Relaxed structures from a DFT study of Nb on Zr's site in free-standing monolayer ZrNCl (β)

They can include metastable forms and reference structures, such as a clean host or a free molecule. Learned potentials proposed many of the starting structures, and made any amorphous part.

A slab (Cl54N54NbZr53, charge +2, net moment 1 μB), relaxed in r2SCAN+rVV10:
162
Lattice="16.2167 9.3627 0 -16.2167 9.3627 0 0 0 22" pbc="T T F"
Cl -3.605 2.082 7.896
Cl 0.002 2.081 7.878
Cl 3.601 2.081 7.895
Cl -9.012 5.202 7.916
Cl -5.405 5.2 7.916
Cl -1.801 5.193 7.911
Cl 1.801 5.193 7.91
Cl 5.403 5.199 7.915
Cl 9.01 5.202 7.915
Cl -14.419 8.327 7.88
Cl -10.822 8.327 7.911
Cl -7.21 8.322 7.916
Cl -3.604 8.322 7.916
Cl 0 8.321 7.915
Cl 3.603 8.322 7.916
Cl 7.208 8.323 7.917
Cl 10.82 8.327 7.913
Cl 14.42 8.324 7.879
Cl -9.013 11.442 7.915
Cl -5.406 11.445 7.916
Cl -1.802 11.448 7.916
Cl 1.801 11.447 7.915
Cl 5.405 11.445 7.917
Cl 9.012 11.443 7.916
Cl -3.596 14.57 7.912
Cl -0.001 14.567 7.898
Cl 3.596 14.571 7.912
Zr -1.814 1.047 9.645
Zr 1.813 1.048 9.644
Zr 0 16.633 9.646
Zr -7.208 4.162 9.702
Zr -3.606 4.163 9.699
Zr -0.001 4.161 9.686
Zr 3.605 4.163 9.697
Zr 7.207 4.161 9.701
Zr -12.614 7.283 9.687
Zr -9.009 7.282 9.7
Zr -5.406 7.282 9.702
Zr -1.803 7.283 9.699
Zr 1.802 7.283 9.699
Zr 5.405 7.283 9.702
Zr 9.009 7.282 9.701
Zr 12.614 7.283 9.687
Zr -10.809 10.404 9.698
Zr -7.208 10.403 9.702
Zr -3.604 10.403 9.703
Zr 0 10.403 9.701
Zr 3.604 10.403 9.703
Zr 7.207 10.404 9.703
Zr 10.809 10.404 9.699
Zr -5.406 13.523 9.7
Zr -1.802 13.522 9.699
Zr 1.802 13.522 9.699
Zr 5.406 13.524 9.701
N -0.001 0.002 10.12
N -5.402 3.118 10.163
N -1.803 3.101 10.155
N 1.801 3.101 10.156
N 5.401 3.119 10.161
N -10.818 6.246 10.16
N -7.209 6.242 10.166
N -3.603 6.239 10.164
N 0 6.234 10.159
N 3.602 6.239 10.163
N 7.208 6.241 10.165
N 10.818 6.246 10.16
N -12.632 9.374 10.156
N -9.013 9.363 10.164
N -5.406 9.363 10.167
N -1.801 9.363 10.165
N 1.801 9.363 10.165
N 5.405 9.363 10.167
N 9.012 9.364 10.165
N 12.632 9.373 10.155
N -7.208 12.484 10.165
N -3.602 12.486 10.165
N 0 12.489 10.163
N 3.602 12.487 10.165
N 7.207 12.485 10.166
N -1.784 15.616 10.157
N 1.783 15.616 10.156
N -1.714 0.991 11.841
N 1.713 0.991 11.842
N 0 16.749 11.842
N -7.202 4.158 11.873
N -3.59 4.153 11.868
N -0.001 4.155 11.858
N 3.588 4.153 11.867
N 7.201 4.158 11.872
N -12.619 7.286 11.858
N -9.012 7.281 11.871
N -5.404 7.28 11.874
N -1.8 7.282 11.871
N 1.799 7.281 11.87
N 5.403 7.28 11.874
N 9.011 7.281 11.872
N 12.618 7.286 11.857
N -10.827 10.395 11.867
N -7.211 10.402 11.874
N -3.603 10.407 11.874
N 0 10.41 11.872
N 3.603 10.407 11.874
N 7.21 10.402 11.875
N 10.827 10.394 11.868
N -5.406 13.526 11.871
N -1.802 13.542 11.868
N 1.802 13.542 11.868
N 5.406 13.527 11.872
Nb 0 0.002 12.167
Zr -5.399 3.118 12.331
Zr -1.785 3.119 12.32
Zr 1.785 3.119 12.319
Zr 5.398 3.117 12.33
Zr -10.808 6.241 12.331
Zr -7.206 6.24 12.336
Zr -3.601 6.24 12.334
Zr -0.001 6.246 12.33
Zr 3.6 6.24 12.333
Zr 7.205 6.24 12.336
Zr 10.808 6.24 12.331
Zr -12.625 9.351 12.319
Zr -9.014 9.362 12.334
Zr -5.406 9.363 12.337
Zr -1.802 9.366 12.335
Zr 1.801 9.366 12.335
Zr 5.405 9.363 12.338
Zr 9.013 9.361 12.335
Zr 12.624 9.351 12.321
Zr -7.211 12.483 12.335
Zr -3.603 12.488 12.334
Zr 0 12.492 12.331
Zr 3.603 12.488 12.335
Zr 7.21 12.483 12.337
Zr -1.808 15.621 12.321
Zr 1.807 15.622 12.32
Cl -0.001 2.01 14.062
Cl -3.559 2.055 14.092
Cl 3.556 2.055 14.089
Cl -9.012 5.203 14.121
Cl -5.395 5.191 14.119
Cl -1.791 5.181 14.113
Cl 1.789 5.182 14.114
Cl 5.394 5.191 14.118
Cl 9.011 5.203 14.12
Cl -10.837 8.323 14.114
Cl -7.213 8.322 14.122
Cl -3.601 8.32 14.121
Cl 0 8.32 14.12
Cl 3.599 8.319 14.121
Cl 7.212 8.321 14.121
Cl 10.837 8.322 14.114
Cl -14.474 8.358 14.063
Cl 14.473 8.358 14.065
Cl -9.026 11.44 14.118
Cl -5.405 11.448 14.121
Cl 5.404 11.448 14.122
Cl 9.024 11.439 14.119
Cl -1.797 11.459 14.118
Cl 1.798 11.459 14.119
Cl -3.591 14.585 14.114
Cl 0.001 14.619 14.091
Cl 3.589 14.587 14.115

A slab (Cl54N54NbZr53, charge +1), relaxed in r2SCAN+rVV10:
162
Lattice="16.2167 9.3627 0 -16.2167 9.3627 0 0 0 22" pbc="T T F"
Cl -3.602 2.08 7.891
Cl -0.001 2.078 7.875
Cl 3.602 2.08 7.891
Cl -9.012 5.204 7.909
Cl -5.404 5.2 7.909
Cl -1.801 5.191 7.907
Cl 1.8 5.192 7.907
Cl 5.404 5.2 7.909
Cl 9.012 5.203 7.909
Cl -14.418 8.324 7.875
Cl -10.821 8.327 7.907
Cl -7.21 8.323 7.91
Cl -3.603 8.321 7.91
Cl 0 8.32 7.909
Cl 3.603 8.321 7.91
Cl 7.209 8.323 7.91
Cl 10.821 8.327 7.907
Cl 14.417 8.325 7.875
Cl -9.012 11.443 7.909
Cl -5.404 11.445 7.91
Cl -1.801 11.446 7.909
Cl 1.801 11.447 7.909
Cl 5.404 11.446 7.91
Cl 9.012 11.443 7.909
Cl -3.596 14.571 7.907
Cl 0 14.567 7.891
Cl 3.595 14.571 7.907
Zr -1.814 1.048 9.649
Zr 1.813 1.047 9.649
Zr 0 16.632 9.649
Zr -7.208 4.162 9.704
Zr -3.607 4.164 9.702
Zr 0 4.162 9.691
Zr 3.606 4.164 9.702
Zr 7.208 4.162 9.704
Zr -12.613 7.282 9.691
Zr -9.008 7.282 9.703
Zr -5.406 7.283 9.706
Zr -1.803 7.284 9.703
Zr 1.802 7.284 9.703
Zr 5.406 7.283 9.705
Zr 9.008 7.282 9.703
Zr 12.612 7.282 9.691
Zr -10.808 10.405 9.702
Zr -7.207 10.403 9.706
Zr -3.604 10.403 9.706
Zr 0 10.403 9.704
Zr 3.604 10.403 9.706
Zr 7.207 10.403 9.706
Zr 10.808 10.404 9.702
Zr -5.407 13.523 9.703
Zr -1.803 13.521 9.702
Zr 1.802 13.521 9.702
Zr 5.406 13.523 9.703
N 0 0.001 10.119
N -5.401 3.118 10.16
N -1.802 3.099 10.155
N 1.801 3.099 10.155
N 5.4 3.118 10.16
N -10.819 6.247 10.158
N -7.208 6.242 10.163
N -3.603 6.238 10.162
N 0 6.233 10.158
N 3.602 6.238 10.162
N 7.208 6.242 10.163
N 10.819 6.247 10.158
N -12.633 9.374 10.155
N -9.014 9.364 10.162
N -5.406 9.363 10.164
N -1.801 9.363 10.163
N 1.801 9.363 10.163
N 5.405 9.363 10.164
N 9.013 9.364 10.162
N 12.632 9.373 10.156
N -7.208 12.485 10.163
N -3.601 12.487 10.162
N 0 12.49 10.16
N 3.601 12.487 10.162
N 7.207 12.485 10.163
N -1.783 15.617 10.155
N 1.783 15.617 10.155
N -1.713 0.989 11.843
N 1.712 0.989 11.843
N 0 16.749 11.843
N -7.2 4.157 11.872
N -3.587 4.152 11.868
N 0 4.155 11.859
N 3.587 4.152 11.868
N 7.2 4.157 11.871
N -12.619 7.286 11.859
N -9.011 7.28 11.871
N -5.403 7.28 11.873
N -1.799 7.283 11.871
N 1.799 7.282 11.871
N 5.402 7.28 11.873
N 9.01 7.28 11.871
N 12.618 7.286 11.859
N -10.828 10.394 11.868
N -7.211 10.402 11.873
N -3.603 10.408 11.873
N 0 10.412 11.871
N 3.603 10.408 11.873
N 7.211 10.402 11.873
N 10.827 10.393 11.868
N -5.407 13.527 11.871
N -1.802 13.544 11.868
N 1.802 13.544 11.868
N 5.407 13.527 11.871
Nb 0 0.001 12.164
Zr -5.4 3.118 12.325
Zr -1.786 3.12 12.317
Zr 1.785 3.12 12.317
Zr 5.399 3.118 12.325
Zr -10.806 6.239 12.326
Zr -7.204 6.24 12.33
Zr -3.601 6.241 12.329
Zr 0 6.249 12.326
Zr 3.6 6.241 12.328
Zr 7.204 6.24 12.33
Zr 10.805 6.239 12.326
Zr 12.622 9.35 12.317
Zr -12.623 9.35 12.317
Zr -9.012 9.361 12.329
Zr -5.406 9.363 12.331
Zr -1.802 9.367 12.33
Zr 1.801 9.367 12.33
Zr 5.405 9.363 12.331
Zr 9.012 9.361 12.329
Zr -7.211 12.482 12.33
Zr -3.605 12.488 12.328
Zr 0 12.491 12.325
Zr 3.604 12.488 12.329
Zr 7.211 12.482 12.33
Zr -1.809 15.62 12.317
Zr 1.808 15.62 12.317
Cl 0 2.014 14.07
Cl -3.557 2.054 14.096
Cl 3.556 2.054 14.096
Cl -9.008 5.201 14.124
Cl -5.393 5.19 14.123
Cl -1.789 5.183 14.118
Cl 1.789 5.183 14.117
Cl 5.392 5.19 14.122
Cl 9.007 5.201 14.124
Cl -10.835 8.321 14.118
Cl -7.211 8.32 14.125
Cl -3.6 8.321 14.125
Cl 0 8.325 14.124
Cl 3.599 8.321 14.125
Cl 7.211 8.32 14.125
Cl 10.833 8.321 14.118
Cl -14.473 8.357 14.071
Cl 14.473 8.356 14.07
Cl -9.026 11.438 14.122
Cl -5.406 11.448 14.125
Cl 5.406 11.448 14.125
Cl 9.026 11.438 14.123
Cl -1.799 11.461 14.122
Cl 1.798 11.461 14.122
Cl -3.594 14.585 14.118
Cl 0 14.62 14.096
Cl 3.594 14.586 14.118

A slab (Cl54N54NbZr53, net moment 1 μB), relaxed in r2SCAN+rVV10:
162
Lattice="16.2167 9.3627 0 -16.2167 9.3627 0 0 0 22" pbc="T T F"
Cl -3.6 2.079 7.884
Cl 0 2.075 7.872
Cl 3.601 2.078 7.884
Cl -9.011 5.203 7.898
Cl -5.403 5.2 7.9
Cl -1.801 5.194 7.898
Cl 1.801 5.193 7.896
Cl 5.403 5.199 7.9
Cl 9.01 5.202 7.9
Cl -14.419 8.325 7.87
Cl -10.82 8.326 7.898
Cl -7.209 8.323 7.901
Cl -3.603 8.322 7.899
Cl 0 8.322 7.9
Cl 3.603 8.321 7.901
Cl 7.208 8.322 7.899
Cl 10.819 8.325 7.898
Cl 14.419 8.325 7.872
Cl -9.012 11.443 7.897
Cl -5.405 11.445 7.901
Cl -1.801 11.447 7.9
Cl 1.801 11.446 7.898
Cl 5.405 11.445 7.901
Cl 9.012 11.443 7.9
Cl -3.596 14.569 7.896
Cl 0.001 14.568 7.885
Cl 3.596 14.57 7.898
Zr -1.818 1.05 9.659
Zr -7.209 4.162 9.705
Zr -3.605 4.162 9.704
Zr 0.003 4.166 9.694
Zr 3.604 4.164 9.704
Zr 7.208 4.16 9.705
Zr -12.614 7.283 9.694
Zr -9.008 7.28 9.704
Zr -5.404 7.284 9.706
Zr -1.804 7.286 9.704
Zr 1.802 7.282 9.705
Zr 5.407 7.283 9.706
Zr 9.005 7.283 9.704
Zr -14.403 10.408 9.656
Zr -10.806 10.405 9.703
Zr -7.208 10.404 9.706
Zr -3.604 10.402 9.706
Zr 0.002 10.404 9.705
Zr 3.603 10.404 9.706
Zr 7.207 10.401 9.706
Zr 10.811 10.404 9.704
Zr -5.405 13.524 9.705
Zr -1.804 13.523 9.704
Zr 1.803 13.519 9.703
Zr 5.409 13.524 9.704
Zr -3.606 16.64 9.694
Zr 0.002 16.632 9.657
N -0.006 0.003 10.115
N -1.792 3.109 10.147
N 1.801 3.096 10.149
N 12.63 9.361 10.147
N -1.782 15.619 10.149
N 1.788 15.61 10.15
N -5.405 3.12 10.153
N 5.398 3.12 10.154
N -10.821 6.247 10.152
N -7.204 6.244 10.156
N -3.602 6.236 10.156
N -0.005 6.241 10.152
N 3.605 6.24 10.156
N 7.207 6.237 10.157
N 10.809 6.246 10.152
N -12.626 9.375 10.15
N -9.012 9.36 10.155
N -5.409 9.365 10.158
N -1.798 9.367 10.156
N 1.802 9.36 10.157
N 5.402 9.364 10.158
N 9.016 9.365 10.156
N -7.205 12.486 10.157
N -3.6 12.483 10.156
N -0.003 12.49 10.153
N 3.605 12.488 10.156
N 7.208 12.48 10.156
N -1.711 0.987 11.847
N 1.719 1.003 11.846
N -0.01 16.737 11.847
N -7.197 4.155 11.87
N -3.588 4.161 11.867
N -0.005 4.157 11.861
N 3.595 4.151 11.868
N 7.202 4.162 11.871
N -12.611 7.281 11.861
N -9.009 7.285 11.87
N -5.407 7.28 11.872
N -1.796 7.282 11.871
N 1.8 7.288 11.871
N 5.398 7.278 11.873
N 9.012 7.277 11.871
N 12.616 7.289 11.862
N -10.83 10.392 11.867
N -7.208 10.399 11.873
N -3.602 10.411 11.873
N -0.003 10.409 11.871
N 3.607 10.405 11.873
N 7.21 10.406 11.873
N 10.819 10.392 11.867
N -5.412 13.523 11.871
N -1.797 13.535 11.868
N 1.804 13.547 11.867
N 5.403 13.523 11.871
Nb -16.21 9.36 12.159
Zr -5.395 3.116 12.316
Zr -1.79 3.115 12.307
Zr 1.785 3.124 12.31
Zr -10.803 6.238 12.319
Zr -7.205 6.238 12.322
Zr -3.601 6.244 12.321
Zr 0.001 6.247 12.319
Zr 3.598 6.239 12.321
Zr 7.204 6.242 12.323
Zr 10.808 6.238 12.319
Zr -12.625 9.35 12.308
Zr -9.013 9.363 12.321
Zr -5.404 9.363 12.324
Zr -1.803 9.366 12.323
Zr 1.802 9.369 12.323
Zr 5.407 9.362 12.324
Zr 9.01 9.359 12.321
Zr 12.624 9.356 12.307
Zr -10.815 12.479 12.318
Zr -7.212 12.481 12.323
Zr -3.604 12.49 12.321
Zr 0.003 12.49 12.318
Zr 3.603 12.487 12.321
Zr 7.212 12.484 12.322
Zr -1.812 15.618 12.309
Zr 1.806 15.622 12.308
Cl 0.001 2.017 14.072
Cl -3.56 2.057 14.101
Cl 3.56 2.054 14.098
Cl -9.007 5.201 14.128
Cl -5.393 5.191 14.125
Cl -1.791 5.184 14.119
Cl 1.791 5.186 14.124
Cl 5.394 5.191 14.126
Cl 9.008 5.201 14.127
Cl -10.832 8.321 14.121
Cl -7.211 8.32 14.127
Cl -3.6 8.322 14.13
Cl 0 8.325 14.127
Cl 3.6 8.322 14.128
Cl 7.21 8.32 14.13
Cl 10.832 8.322 14.12
Cl -14.474 8.357 14.072
Cl 14.471 8.354 14.072
Cl -9.025 11.438 14.127
Cl -5.407 11.447 14.128
Cl 5.406 11.448 14.127
Cl 9.025 11.439 14.124
Cl -1.798 11.459 14.125
Cl 1.799 11.46 14.127
Cl -3.595 14.582 14.123
Cl 0 14.615 14.099
Cl 3.594 14.584 14.12

A slab (Cl54N54NbZr53, charge +1), relaxed in HSE06:
162
Lattice="16.2183 9.3637 0 -16.2183 9.3637 0 0 0 22" pbc="T T F"
Cl -3.601 2.079 7.906
Cl -0.001 2.075 7.89
Cl 3.601 2.079 7.906
Cl -9.013 5.204 7.924
Cl -5.404 5.199 7.924
Cl -1.801 5.19 7.922
Cl 1.799 5.19 7.922
Cl 5.404 5.2 7.924
Cl 9.013 5.204 7.924
Cl -14.422 8.325 7.89
Cl -10.824 8.328 7.922
Cl -7.211 8.324 7.925
Cl -3.603 8.321 7.925
Cl 0 8.32 7.924
Cl 3.603 8.322 7.925
Cl 7.211 8.324 7.925
Cl 10.824 8.328 7.922
Cl 14.421 8.326 7.89
Cl -9.014 11.444 7.924
Cl -5.405 11.447 7.925
Cl -1.801 11.448 7.924
Cl 1.801 11.448 7.924
Cl 5.404 11.447 7.925
Cl 9.014 11.444 7.924
Cl -3.595 14.574 7.922
Cl 0 14.57 7.906
Cl 3.594 14.574 7.922
Zr -1.815 1.048 9.66
Zr 1.815 1.048 9.66
Zr -7.209 4.162 9.716
Zr -3.607 4.164 9.714
Zr 0 4.163 9.702
Zr 3.606 4.164 9.714
Zr 7.209 4.162 9.717
Zr -12.613 7.282 9.702
Zr -9.009 7.283 9.716
Zr -5.406 7.284 9.718
Zr -1.803 7.284 9.716
Zr 1.802 7.285 9.716
Zr 5.406 7.284 9.718
Zr 9.009 7.283 9.715
Zr 12.613 7.282 9.702
Zr -10.809 10.405 9.714
Zr -7.208 10.404 9.718
Zr -3.605 10.404 9.718
Zr 0 10.404 9.717
Zr 3.604 10.404 9.718
Zr 7.208 10.404 9.718
Zr 10.809 10.405 9.714
Zr -5.407 13.524 9.716
Zr -1.803 13.522 9.714
Zr 1.803 13.522 9.714
Zr 5.407 13.524 9.716
Zr 0 16.632 9.66
N 0 0 10.123
N -5.401 3.118 10.165
N -1.802 3.099 10.159
N 1.801 3.099 10.16
N 5.401 3.118 10.165
N -10.82 6.247 10.162
N -7.209 6.242 10.167
N -3.603 6.238 10.167
N 0 6.233 10.162
N 3.602 6.239 10.167
N 7.209 6.242 10.167
N 10.82 6.247 10.162
N -12.635 9.375 10.159
N -9.015 9.365 10.167
N -5.406 9.364 10.169
N -1.801 9.364 10.167
N 1.801 9.364 10.167
N 5.406 9.364 10.169
N 9.015 9.364 10.166
N 12.634 9.375 10.16
N -7.209 12.486 10.167
N -3.601 12.489 10.167
N 0 12.491 10.165
N 3.601 12.488 10.167
N 7.208 12.486 10.167
N -1.783 15.618 10.16
N 1.783 15.618 10.16
N -1.708 0.987 11.837
N 1.708 0.986 11.837
N 0 16.755 11.837
N -7.201 4.157 11.867
N -3.587 4.152 11.864
N 0 4.155 11.854
N 3.587 4.152 11.864
N 7.2 4.157 11.867
N -12.62 7.287 11.854
N -9.012 7.28 11.867
N -5.403 7.28 11.869
N -1.799 7.283 11.867
N 1.799 7.283 11.867
N 5.403 7.28 11.869
N 9.012 7.28 11.867
N 12.62 7.287 11.854
N -10.829 10.394 11.864
N -7.212 10.403 11.869
N -3.604 10.408 11.869
N 0 10.413 11.867
N 3.603 10.408 11.869
N 7.212 10.403 11.869
N 10.829 10.394 11.864
N -5.408 13.528 11.867
N -1.803 13.545 11.864
N 1.802 13.545 11.864
N 5.407 13.528 11.867
Nb 0 0 12.146
Zr -5.4 3.118 12.313
Zr -1.785 3.12 12.305
Zr 1.784 3.12 12.306
Zr 5.399 3.118 12.313
Zr -10.807 6.239 12.314
Zr -7.205 6.24 12.318
Zr -3.601 6.241 12.317
Zr 0 6.249 12.314
Zr 3.6 6.241 12.317
Zr 7.205 6.24 12.318
Zr 10.807 6.24 12.314
Zr -12.625 9.349 12.306
Zr 12.625 9.349 12.305
Zr -9.013 9.361 12.317
Zr -5.406 9.364 12.319
Zr -1.802 9.368 12.318
Zr 1.801 9.368 12.318
Zr 5.406 9.364 12.319
Zr 9.013 9.361 12.316
Zr -7.212 12.483 12.318
Zr -3.605 12.489 12.317
Zr 0 12.493 12.313
Zr 3.605 12.489 12.316
Zr 7.212 12.483 12.318
Zr -1.81 15.622 12.305
Zr 1.81 15.622 12.305
Cl 0 2.013 14.053
Cl -3.552 2.052 14.079
Cl 3.551 2.05 14.08
Cl -9.009 5.201 14.109
Cl -5.392 5.19 14.107
Cl -1.789 5.181 14.103
Cl 1.788 5.182 14.103
Cl 5.392 5.189 14.108
Cl 9.009 5.201 14.109
Cl -10.837 8.322 14.103
Cl -7.212 8.32 14.11
Cl -3.6 8.322 14.11
Cl 0 8.325 14.109
Cl 3.599 8.322 14.11
Cl 7.212 8.32 14.11
Cl 10.836 8.322 14.102
Cl -14.476 8.359 14.053
Cl 14.476 8.358 14.053
Cl -9.029 11.439 14.108
Cl -5.407 11.45 14.11
Cl 5.407 11.449 14.11
Cl 9.028 11.439 14.107
Cl -1.798 11.463 14.108
Cl 1.798 11.463 14.107
Cl -3.593 14.588 14.103
Cl 0 14.626 14.079
Cl 3.594 14.588 14.103

A slab (Cl54N54NbZr53, net moment 1 μB), relaxed in HSE06:
162
Lattice="16.2183 9.3637 0 -16.2183 9.3637 0 0 0 22" pbc="T T F"
Cl -3.602 2.081 7.898
Cl 0.002 2.076 7.886
Cl 3.602 2.079 7.9
Cl -9.012 5.203 7.912
Cl -5.405 5.201 7.915
Cl -1.8 5.196 7.912
Cl 1.802 5.193 7.91
Cl 5.403 5.199 7.915
Cl 9.009 5.202 7.914
Cl -14.421 8.328 7.884
Cl -10.821 8.328 7.912
Cl -7.21 8.324 7.916
Cl -3.604 8.324 7.913
Cl 0 8.324 7.914
Cl 3.603 8.322 7.916
Cl 7.207 8.323 7.913
Cl 10.818 8.325 7.912
Cl 14.424 8.327 7.885
Cl -9.013 11.444 7.913
Cl -5.406 11.446 7.915
Cl -1.801 11.449 7.915
Cl 1.801 11.447 7.912
Cl 5.405 11.445 7.916
Cl 9.013 11.443 7.915
Cl -3.597 14.57 7.91
Cl 0 14.569 7.899
Cl 3.597 14.572 7.912
Zr 1.815 1.046 9.666
Zr -1.821 1.051 9.67
Zr -7.209 4.163 9.718
Zr -3.605 4.162 9.717
Zr 0.003 4.167 9.705
Zr 3.604 4.165 9.716
Zr 7.207 4.16 9.718
Zr -12.615 7.284 9.705
Zr -9.009 7.28 9.716
Zr -5.404 7.284 9.718
Zr -1.804 7.287 9.716
Zr 1.802 7.283 9.717
Zr 5.407 7.284 9.719
Zr 9.005 7.283 9.716
Zr -10.807 10.406 9.715
Zr -7.209 10.405 9.719
Zr -3.605 10.403 9.719
Zr 0.002 10.405 9.717
Zr 3.603 10.405 9.719
Zr 7.208 10.402 9.719
Zr 10.812 10.404 9.716
Zr -5.407 13.525 9.717
Zr -1.804 13.524 9.716
Zr 1.803 13.521 9.715
Zr 5.41 13.525 9.716
Zr -3.608 16.641 9.705
Zr 0.002 16.632 9.667
N -0.009 0.003 10.117
N 12.631 9.36 10.148
N -5.406 3.12 10.157
N -1.792 3.111 10.15
N 1.801 3.096 10.153
N 5.398 3.12 10.159
N -10.821 6.247 10.156
N -7.205 6.245 10.161
N -3.602 6.237 10.16
N -0.005 6.242 10.157
N 3.605 6.241 10.161
N 7.206 6.237 10.162
N 10.808 6.245 10.156
N -12.626 9.376 10.154
N -9.012 9.36 10.16
N -5.41 9.365 10.163
N -1.799 9.369 10.161
N 1.802 9.361 10.162
N 5.402 9.365 10.163
N 9.015 9.366 10.16
N -7.207 12.487 10.162
N -3.601 12.484 10.16
N -0.003 12.491 10.158
N 3.605 12.489 10.16
N 7.209 12.481 10.161
N -1.782 15.621 10.152
N 1.788 15.611 10.152
N -1.709 0.985 11.839
N 1.717 1.002 11.838
N -0.011 16.743 11.838
N -7.197 4.155 11.866
N -3.589 4.163 11.863
N -0.005 4.158 11.856
N 3.595 4.151 11.864
N 7.202 4.161 11.868
N -12.612 7.281 11.855
N -9.009 7.285 11.866
N -5.408 7.281 11.869
N -1.797 7.283 11.867
N 1.801 7.289 11.866
N 5.399 7.279 11.869
N 9.012 7.277 11.867
N 12.616 7.29 11.855
N -10.831 10.392 11.863
N -7.209 10.399 11.869
N -3.603 10.412 11.869
N -0.003 10.411 11.867
N 3.607 10.406 11.869
N 7.21 10.407 11.869
N 10.819 10.391 11.863
N -5.413 13.524 11.866
N -1.798 13.537 11.863
N 1.804 13.549 11.862
N 5.404 13.525 11.866
Nb -16.211 9.361 12.134
Zr -5.395 3.115 12.304
Zr -1.789 3.115 12.294
Zr 1.783 3.124 12.297
Zr -10.805 6.238 12.306
Zr -7.206 6.238 12.31
Zr -3.601 6.244 12.309
Zr 0.001 6.248 12.307
Zr 3.598 6.24 12.31
Zr 7.204 6.242 12.311
Zr 10.808 6.239 12.307
Zr -12.628 9.349 12.295
Zr -9.014 9.363 12.31
Zr -5.404 9.364 12.313
Zr -1.803 9.367 12.311
Zr 1.801 9.37 12.311
Zr 5.407 9.363 12.313
Zr 9.011 9.36 12.309
Zr 12.626 9.356 12.295
Zr -10.818 12.48 12.306
Zr -7.214 12.482 12.311
Zr -3.605 12.492 12.309
Zr 0.002 12.493 12.306
Zr 3.603 12.488 12.309
Zr 7.212 12.485 12.311
Zr -1.813 15.621 12.296
Zr 1.807 15.626 12.295
Cl 0.001 2.016 14.053
Cl -3.557 2.053 14.084
Cl 3.556 2.053 14.081
Cl -9.009 5.201 14.114
Cl -5.394 5.191 14.111
Cl -1.791 5.184 14.104
Cl 1.79 5.187 14.109
Cl 5.393 5.19 14.111
Cl 9.009 5.201 14.112
Cl -10.834 8.321 14.106
Cl -7.212 8.321 14.113
Cl -3.601 8.324 14.116
Cl 0 8.325 14.112
Cl 3.6 8.323 14.114
Cl 7.21 8.32 14.116
Cl 10.834 8.322 14.104
Cl -14.475 8.357 14.054
Cl 14.47 8.355 14.053
Cl -9.028 11.438 14.114
Cl -5.408 11.448 14.114
Cl 5.407 11.449 14.113
Cl 9.026 11.439 14.11
Cl -1.798 11.462 14.111
Cl 1.799 11.463 14.113
Cl -3.596 14.584 14.109
Cl 0.001 14.621 14.081
Cl 3.593 14.587 14.105
